Relaxed structures from a DFT study of F on O's site in amorphous In-Ga-Zn oxide (In:Ga:Zn = 2:1:2)

They can include metastable forms and reference structures, such as a clean host or a free molecule. Learned potentials proposed many of the starting structures, and made any amorphous part.

A periodic cell (FGa14In28O90Zn28, charge +1), relaxed in r2SCAN:
161
Lattice="12.7228 0 0 0 12.7228 0 0 0 12.7228" pbc="T T T"
Zn 5.844 5.723 0.009
O 4.95 9.157 0.142
Zn 8.907 0.893 0.3
In 8.047 3.719 0.344
Zn 0.999 6.734 0.31
Ga 4.765 11.136 0.278
O 5.226 0.616 0.411
O 12.531 2.556 0.531
O 3.258 3.868 0.471
O 7.778 9.129 0.549
In 8.534 7.002 0.577
Ga 1.989 12.605 0.588
Ga 1.605 2.889 0.665
Zn 1.458 9.594 0.684
O 2.966 11.089 0.681
O 6.044 3.96 0.847
O 7.959 12.019 0.865
O 12.458 8.122 1.124
Ga 11.409 12.308 1.101
O 9.236 5.12 1.234
O 2.569 1.416 1.327
In 4.653 2.475 1.34
O 10.558 10.605 1.296
O 6.5 6.762 1.527
Ga 8.678 10.491 1.454
O 0.47 12.126 1.484
O 7.865 2.001 1.728
O 2.339 6.799 1.711
O 10.425 0.828 2.027
Zn 3.052 5.08 2.019
In 5.912 8.784 1.991
O 5.436 11.001 2.049
In 6.508 0.209 2.126
Zn 11.666 2.423 2.218
O 1.486 3.897 2.342
O 9.65 7.621 2.368
Ga 11.499 7.829 2.649
O 1.767 9.583 2.705
Zn 3.6 10.709 2.946
Ga 2.574 7.941 3.085
Zn 1.124 0.009 3.227
O 5.099 1.582 3.208
In 9.838 5.399 3.161
O 8.679 10.293 3.297
O 10.502 3.421 3.442
O 4.325 4.999 3.425
O 11.749 6.205 3.433
O 4.223 8.748 3.405
In 8.995 1.856 3.51
In 6.224 5.89 3.476
O 0.206 1.695 3.701
O 6.803 8.064 3.791
Zn 10.565 10.824 3.766
Zn 8.694 8.329 3.939
O 7.526 0.319 3.968
Ga 1.297 3.183 3.976
O 11.658 9.12 3.961
O 2.795 12.116 3.997
Zn 0.636 10.21 4.14
O 12.219 11.811 4.057
O 8.049 5.308 4.213
Zn 3.594 1.138 4.478
O 2.062 7.098 4.685
Zn 6.246 1.639 4.946
Zn 0.194 6.127 4.932
Zn 3.453 5.586 5.056
O 5.853 10.63 5.135
In 7.813 11.305 5.058
O 2.534 2.599 5.192
O 0.319 4.222 5.193
O 10.105 1.466 5.252
In 11.977 0.707 5.365
Zn 11.174 3.437 5.36
In 5.491 8.538 5.363
O 7.709 2.725 5.469
O 5.27 6.384 5.47
O 9.447 7.73 5.576
O 9.786 10.74 5.638
O 4.9 0.726 6.002
Zn 8.305 4.526 5.993
In 11.127 8.852 6.031
O 0.765 10.014 6.079
In 4.293 11.344 6.301
O 12.556 7.324 6.441
O 10.147 4.511 6.543
In 1.843 8.295 6.47
O 3.797 9.144 6.612
Zn 8.783 1.668 6.712
O 2.688 5.193 6.817
O 8.02 12.509 6.882
O 12.329 2.239 6.974
In 1.394 3.458 6.971
Zn 8.281 7.344 6.984
O 11.821 12.374 7.12
In 5.558 5.325 7.232
O 6.683 8.53 7.195
O 2.801 12.331 7.278
O 7.591 5.619 7.579
In 0.966 11.531 7.604
In 9.91 11.472 7.631
O 5.181 3.381 7.684
In 4.165 1.43 7.875
O 10.734 9.565 7.93
O 5.319 11.015 8.217
O 9.838 1.97 8.322
Zn 12.605 6.663 8.256
Ga 6.851 12.079 8.288
In 10.732 3.926 8.426
O 0.044 4.746 8.371
Ga 11.678 1.174 8.528
O 2.417 2.412 8.484
Ga 2.852 6.019 8.477
O 4.567 6.63 8.488
O 1.74 7.526 8.465
In 4.925 8.712 8.55
O 6.13 0.945 8.871
Zn 7.68 9.143 8.892
O 8.988 7.671 9.017
O 8.182 10.986 9.024
Zn 6.35 3.023 9.144
O 0.514 10.358 9.199
O 0.564 0.389 9.267
O 10.634 12.446 9.404
Ga 10.466 8.726 9.513
O 8.032 3.687 9.563
In 8.24 5.753 9.787
O 2.426 5.054 9.926
O 11.98 7.655 9.896
Zn 4.053 11.241 9.855
O 3.675 0.41 9.967
Ga 2.034 1.3 9.988
O 11.817 2.634 9.965
O 10.309 5.282 9.963
O 3.484 9.389 9.981
O 6.361 8.518 10.112
Zn 8.887 2.064 10.158
In 1.379 8.852 10.221
In 0.625 4.093 10.338
In 12.247 11.639 10.582
Zn 9.165 11.788 10.619
O 5.305 2.817 10.82
O 10.275 10.074 10.811
O 7.973 0.54 11.021
In 5.784 0.755 11.063
Ga 11.27 6.311 11.111
In 3.815 4.177 11.17
O 1.887 2.675 11.296
O 5.524 11.321 11.32
O 4.437 6.13 11.608
F 1.458 12.703 11.566
Zn 3.919 7.953 11.698
Zn 6.549 9.5 11.679
Zn 11.364 2.068 11.808
O 0.036 5.521 11.818
O 7.646 5.721 11.791
O 0.239 10.159 11.927
O 9.465 2.537 12.044
O 10.186 7.46 12.029
O 1.999 8.129 12.047
O 11.135 0.051 12.057
In 11.201 9.224 12.536

A periodic cell (FGa14In28O90Zn28, charge +1), relaxed in HSE06:
161
Lattice="12.7228 0 0 0 12.7228 0 0 0 12.7228" pbc="T T T"
O 4.938 9.153 0.157
Zn 8.9 0.899 0.319
Zn 0.973 6.748 0.313
Ga 4.757 11.134 0.293
O 5.24 0.629 0.415
In 8.061 3.713 0.368
O 12.533 2.575 0.534
O 3.262 3.847 0.484
In 8.536 7.014 0.572
O 7.765 9.133 0.564
Ga 1.978 12.599 0.582
Ga 1.606 2.88 0.679
Zn 1.436 9.599 0.685
O 2.961 11.091 0.693
O 6.056 3.927 0.791
O 7.951 12.024 0.885
O 12.432 8.134 1.128
Ga 11.395 12.298 1.074
O 9.221 5.134 1.232
O 2.563 1.403 1.316
In 4.663 2.467 1.33
O 10.54 10.603 1.26
O 6.503 6.766 1.535
Ga 8.67 10.494 1.461
O 0.452 12.132 1.465
O 2.321 6.8 1.716
O 7.873 2.009 1.751
O 10.421 0.82 2.006
Zn 3.051 5.084 2.02
In 5.897 8.781 1.995
In 6.504 0.211 2.131
O 5.433 11.004 2.051
Zn 11.653 2.412 2.216
O 1.501 3.886 2.352
O 9.639 7.622 2.366
Ga 11.48 7.84 2.652
O 1.749 9.573 2.709
Zn 3.577 10.713 2.935
In 9.83 5.398 3.147
Ga 2.571 7.944 3.083
Zn 1.096 0.024 3.205
O 5.103 1.589 3.198
O 8.684 10.303 3.302
O 10.482 3.425 3.432
O 4.337 5.047 3.419
O 11.721 6.221 3.448
O 4.215 8.756 3.399
In 8.989 1.857 3.523
In 6.228 5.917 3.487
O 0.186 1.704 3.711
O 6.781 8.075 3.794
Zn 10.563 10.826 3.795
Zn 8.677 8.331 3.931
O 7.524 0.314 3.965
Ga 1.294 3.177 3.98
O 11.646 9.118 3.978
O 2.767 12.134 3.955
O 12.217 11.817 4.066
O 8.048 5.319 4.2
Zn 0.63 10.213 4.158
Zn 3.594 1.117 4.479
O 2.067 7.112 4.692
Zn 6.246 1.639 4.944
Zn 0.198 6.131 4.927
Zn 3.466 5.613 5.064
In 7.816 11.318 5.064
O 10.123 1.463 5.239
O 2.521 2.581 5.189
O 0.326 4.225 5.191
O 5.873 10.623 5.175
Zn 11.182 3.439 5.342
In 11.984 0.706 5.372
O 7.732 2.714 5.445
In 5.494 8.54 5.379
O 5.285 6.386 5.49
O 9.413 7.735 5.58
O 9.768 10.735 5.649
O 4.9 0.719 6.006
Zn 8.317 4.523 5.977
In 11.097 8.816 6.027
O 0.823 10.025 6.085
O 12.559 7.339 6.435
In 4.33 11.331 6.35
O 10.155 4.49 6.544
In 1.853 8.3 6.473
O 3.814 9.132 6.626
Zn 8.809 1.665 6.706
O 2.686 5.181 6.817
O 8.038 12.514 6.886
O 12.341 2.235 6.976
In 1.407 3.446 6.961
Zn 8.264 7.34 7.004
O 11.843 12.37 7.114
In 5.568 5.325 7.245
O 6.664 8.515 7.212
O 2.819 12.306 7.281
O 7.594 5.601 7.58
In 0.982 11.531 7.605
In 9.931 11.462 7.625
O 5.195 3.381 7.662
In 4.18 1.428 7.875
O 10.741 9.555 7.911
Zn 12.617 6.662 8.245
O 5.353 11.013 8.232
O 9.851 1.987 8.333
Ga 6.875 12.089 8.294
In 10.772 3.92 8.411
O 0.063 4.743 8.374
Ga 11.691 1.176 8.531
O 2.429 2.395 8.458
Ga 2.85 6 8.473
O 4.562 6.61 8.492
O 1.751 7.519 8.456
In 4.918 8.685 8.563
O 6.132 0.939 8.878
Zn 7.667 9.151 8.899
O 8.98 7.675 9.022
O 8.203 10.989 9.011
Zn 6.317 3.022 9.161
O 0.531 10.366 9.201
O 0.571 0.391 9.271
O 10.652 12.439 9.382
Ga 10.465 8.726 9.498
O 7.989 3.694 9.606
In 8.26 5.74 9.785
O 2.436 5.037 9.923
O 10.318 5.279 9.933
O 11.971 7.653 9.877
Zn 4.075 11.239 9.851
O 3.679 0.409 9.951
Ga 2.047 1.305 9.976
O 11.832 2.642 9.966
O 3.479 9.39 9.963
O 6.347 8.541 10.115
Zn 8.879 2.085 10.169
In 1.393 8.859 10.204
In 0.632 4.096 10.341
In 12.256 11.639 10.572
Zn 9.182 11.806 10.601
O 5.251 2.794 10.808
O 10.278 10.064 10.795
O 7.969 0.544 11.023
In 5.781 0.754 11.068
Ga 11.265 6.314 11.088
In 3.803 4.173 11.191
O 1.884 2.677 11.286
O 5.51 11.332 11.343
O 4.425 6.111 11.643
F 1.483 12.694 11.558
Zn 3.895 7.928 11.74
Zn 6.527 9.501 11.691
Zn 11.367 2.072 11.811
O 0.028 5.528 11.797
O 7.663 5.763 11.779
O 0.223 10.165 11.921
O 11.141 0.05 12.034
O 10.197 7.456 12.032
O 1.975 8.135 12.032
O 9.462 2.541 12.059
In 11.195 9.225 12.518
Zn 5.877 5.717 12.721

A periodic cell (FGa14In28O90Zn28, charge -1), relaxed in r2SCAN:
161
Lattice="12.7228 0 0 0 12.7228 0 0 0 12.7228" pbc="T T T"
O 4.847 9.039 0.172
Ga 4.567 10.942 0.222
Zn 8.862 0.927 0.276
Zn 0.891 6.803 0.28
Ga 1.971 0.138 0.432
In 8.176 3.788 0.386
O 5.262 0.902 0.483
In 8.545 7.073 0.547
O 7.754 9.187 0.513
O 12.562 2.514 0.613
O 3.313 3.513 0.652
Zn 1.324 9.852 0.727
O 2.865 11.231 0.757
O 7.947 12.047 0.873
Ga 11.382 12.334 1.021
Ga 1.698 2.498 1.056
O 12.419 8.149 1.128
O 6.296 4.272 1.248
O 9.367 5.228 1.192
O 10.545 10.623 1.218
O 6.531 6.879 1.435
Ga 8.687 10.523 1.431
O 0.44 12.056 1.359
O 2.478 6.849 1.539
In 5.014 2.706 1.563
O 7.843 2.053 1.695
Zn 2.942 5.025 1.933
O 10.397 0.838 1.976
In 5.962 8.841 2.008
O 5.36 10.977 1.972
In 6.426 0.145 2.083
Zn 11.55 2.542 2.204
O 1.366 3.973 2.354
O 9.645 7.702 2.352
Ga 11.485 7.907 2.67
O 1.774 9.571 2.691
O 2.252 1.523 2.811
Zn 0.856 0.246 3.048
Ga 2.61 7.937 3.013
Zn 3.6 10.693 2.978
In 9.799 5.489 3.172
O 5.145 1.573 3.286
O 4.279 4.969 3.329
In 6.211 5.824 3.295
O 8.733 10.335 3.274
O 10.347 3.466 3.447
O 4.258 8.701 3.365
In 8.93 1.82 3.501
O 11.717 6.272 3.454
O 6.842 8.038 3.763
Zn 10.627 10.912 3.783
O 7.453 0.284 3.906
O 12.586 1.956 3.859
Ga 1.422 3.037 3.936
O 11.722 9.217 3.939
Zn 8.707 8.399 3.951
O 12.319 11.901 4.08
O 8.003 5.319 4.168
Zn 0.784 10.338 4.175
Zn 3.491 1.055 4.376
O 2.985 11.775 4.419
O 2.09 7.09 4.6
Zn 0.271 6.155 4.862
Zn 6.223 1.596 4.97
Zn 3.474 5.565 5.011
In 7.848 11.332 5.04
O 5.929 10.578 5.106
O 9.909 1.086 5.175
Zn 11.35 3.62 5.172
O 0.464 4.286 5.156
O 2.521 2.548 5.34
In 5.539 8.497 5.346
In 11.883 0.788 5.419
O 7.699 2.703 5.437
O 5.29 6.334 5.394
O 9.515 7.724 5.536
O 9.817 10.729 5.615
Zn 8.306 4.504 5.925
O 4.857 0.719 6.014
In 11.201 8.875 5.998
O 0.752 9.968 6.093
In 4.241 11.33 6.146
O 10.174 4.455 6.415
O 12.607 7.318 6.413
In 1.895 8.256 6.451
O 3.83 9.08 6.556
Zn 8.791 1.66 6.68
O 2.748 5.262 6.823
In 1.419 3.505 6.945
Zn 8.335 7.352 6.949
O 8.006 12.505 6.872
O 12.252 2.319 7.013
O 11.822 12.38 7.112
In 5.585 5.384 7.215
O 6.7 8.468 7.188
O 7.642 5.605 7.514
In 0.943 11.497 7.593
In 9.891 11.481 7.603
O 2.882 12.116 7.559
O 5.204 3.449 7.739
In 4.213 1.514 7.83
O 10.672 9.555 7.878
O 5.357 11.011 8.098
Zn 12.652 6.69 8.245
O 9.815 1.99 8.304
In 10.813 3.905 8.299
Ga 6.831 12.097 8.266
O 2.415 2.391 8.4
O 0.091 4.77 8.359
Ga 11.654 1.185 8.541
Ga 2.911 6.018 8.525
O 4.62 6.654 8.534
O 1.778 7.52 8.476
In 4.901 8.771 8.562
O 6.154 0.966 8.901
Zn 7.668 9.149 8.863
O 8.982 7.67 8.993
O 8.164 10.997 9.013
O 0.548 0.399 9.215
Zn 6.316 3.046 9.234
O 0.383 10.312 9.156
Zn 3.799 11.46 9.372
O 10.611 12.452 9.372
Ga 10.462 8.742 9.477
O 8.019 3.697 9.569
In 8.274 5.739 9.725
O 3.373 9.65 9.703
O 11.955 7.657 9.845
Ga 2.028 1.297 9.909
O 10.335 5.261 9.856
O 3.743 0.565 9.955
O 11.809 2.644 9.964
O 2.475 5.033 9.957
O 6.355 8.538 10.094
Zn 8.9 2.094 10.157
In 1.46 8.934 10.189
In 0.631 4.103 10.338
In 12.243 11.648 10.553
Zn 9.143 11.804 10.596
O 10.232 10.077 10.777
O 7.987 0.569 11.048
O 5.415 2.877 10.975
Ga 11.249 6.31 11.024
In 5.75 0.745 11.131
O 1.889 2.648 11.183
In 3.683 3.942 11.284
F 1.563 12.401 11.345
O 5.511 11.338 11.447
Zn 6.445 9.53 11.652
Zn 11.427 2.105 11.838
O 12.721 5.545 11.785
O 7.691 5.715 11.76
O 4.259 5.856 11.941
O 0.179 10.144 11.882
O 11.135 0.09 11.986
O 9.51 2.578 12.043
O 10.167 7.461 11.957
O 1.92 8.192 12.037
Zn 3.667 7.562 12.427
In 11.167 9.216 12.489
Zn 5.941 5.72 12.658

A periodic cell (FGa14In28O90Zn28, charge -1), relaxed in HSE06:
161
Lattice="12.7228 0 0 0 12.7228 0 0 0 12.7228" pbc="T T T"
O 4.832 9.033 0.184
Ga 4.566 10.944 0.243
Zn 8.855 0.917 0.284
Zn 0.87 6.816 0.277
Ga 1.972 0.143 0.427
In 8.199 3.767 0.39
O 5.291 0.865 0.474
In 8.541 7.075 0.536
O 7.736 9.174 0.534
O 12.572 2.528 0.629
O 3.319 3.496 0.666
Zn 1.294 9.902 0.753
O 2.87 11.239 0.781
O 7.95 12.037 0.895
Ga 11.373 12.306 1.001
Ga 1.703 2.494 1.089
O 6.304 4.203 1.109
O 12.399 8.155 1.136
O 9.352 5.232 1.173
O 10.526 10.605 1.181
Ga 8.681 10.508 1.439
O 0.429 12.034 1.354
In 5.04 2.67 1.5
O 2.462 6.847 1.543
O 6.533 6.851 1.464
O 7.865 2.045 1.712
Zn 2.975 5.025 1.941
O 10.409 0.808 1.975
In 5.95 8.821 1.999
O 5.372 10.963 1.979
In 6.432 0.127 2.091
Zn 11.534 2.515 2.203
O 1.396 3.979 2.374
O 9.627 7.69 2.351
Ga 11.461 7.909 2.67
O 1.765 9.567 2.709
O 2.21 1.519 2.833
Zn 0.809 0.254 3.031
Ga 2.606 7.936 3.01
Zn 3.601 10.684 2.985
In 9.788 5.484 3.141
O 5.148 1.583 3.254
O 4.31 5.042 3.337
O 8.738 10.342 3.281
O 10.321 3.468 3.421
In 6.214 5.898 3.362
O 4.254 8.695 3.355
In 8.925 1.816 3.512
O 11.686 6.281 3.466
O 6.823 8.061 3.776
Zn 10.618 10.925 3.817
O 7.448 0.282 3.909
O 12.558 1.977 3.888
Ga 1.409 3.038 3.943
Zn 8.699 8.403 3.948
O 11.693 9.214 3.948
O 12.317 11.908 4.1
O 8.01 5.337 4.16
Zn 0.751 10.321 4.182
Zn 3.489 1.065 4.363
O 3.035 11.788 4.421
O 2.088 7.103 4.605
Zn 0.268 6.158 4.857
Zn 6.215 1.608 4.951
Zn 3.486 5.593 5.028
In 7.847 11.344 5.048
Zn 11.348 3.619 5.134
O 5.943 10.586 5.138
O 9.924 1.1 5.169
O 0.458 4.29 5.165
O 2.522 2.566 5.331
In 11.885 0.793 5.44
O 7.706 2.7 5.426
O 5.304 6.355 5.434
In 5.537 8.521 5.366
O 9.492 7.743 5.548
O 9.795 10.735 5.629
Zn 8.323 4.502 5.913
O 4.859 0.742 6.029
In 11.184 8.854 5.999
O 0.759 9.958 6.096
In 4.246 11.352 6.145
O 10.185 4.421 6.411
O 12.604 7.325 6.407
In 1.896 8.26 6.45
O 3.828 9.078 6.554
Zn 8.803 1.663 6.679
O 2.748 5.255 6.828
In 1.429 3.501 6.934
O 8.02 12.512 6.874
O 12.269 2.304 7.034
Zn 8.325 7.357 6.969
O 11.831 12.373 7.112
In 5.602 5.405 7.244
O 6.686 8.465 7.198
O 7.652 5.595 7.522
O 2.858 12.077 7.541
In 0.93 11.475 7.593
In 9.9 11.477 7.604
In 4.25 1.545 7.839
O 5.228 3.473 7.751
O 10.685 9.558 7.866
O 5.364 11.023 8.08
Zn 12.659 6.686 8.235
O 9.824 2.005 8.316
In 10.853 3.892 8.28
Ga 6.837 12.103 8.256
O 2.431 2.375 8.363
O 0.11 4.764 8.358
Ga 2.907 6.013 8.522
O 4.61 6.66 8.535
O 1.782 7.519 8.463
Ga 11.667 1.186 8.558
In 4.893 8.772 8.556
O 6.169 0.965 8.907
Zn 7.657 9.155 8.871
O 8.978 7.679 8.995
O 8.172 11.003 8.996
O 0.554 0.394 9.226
O 0.394 10.312 9.171
Zn 6.299 3.058 9.274
Zn 3.782 11.46 9.323
O 10.629 12.444 9.364
Ga 10.466 8.744 9.462
O 7.988 3.71 9.648
In 8.299 5.737 9.722
O 3.372 9.648 9.682
O 10.347 5.26 9.818
O 11.942 7.649 9.826
O 3.748 0.561 9.918
Ga 2.043 1.304 9.879
O 11.825 2.649 9.97
O 2.484 5.028 9.955
O 6.332 8.566 10.083
Zn 8.905 2.104 10.168
In 1.478 8.933 10.178
In 0.641 4.108 10.334
In 12.261 11.649 10.555
Zn 9.153 11.807 10.578
O 10.229 10.062 10.765
O 5.353 2.836 10.97
Ga 11.246 6.307 11.003
O 7.99 0.566 11.056
In 5.748 0.724 11.12
O 1.896 2.652 11.147
In 3.668 3.945 11.304
F 1.593 12.379 11.346
O 5.502 11.337 11.469
O 7.697 5.793 11.731
Zn 6.411 9.524 11.658
Zn 11.447 2.103 11.849
O 12.713 5.543 11.763
O 0.17 10.145 11.886
O 11.155 0.085 11.975
O 4.252 5.845 11.967
O 10.185 7.449 11.967
O 1.903 8.173 12.007
O 9.521 2.569 12.058
Zn 3.641 7.552 12.439
In 11.17 9.207 12.468
Zn 5.959 5.723 12.638
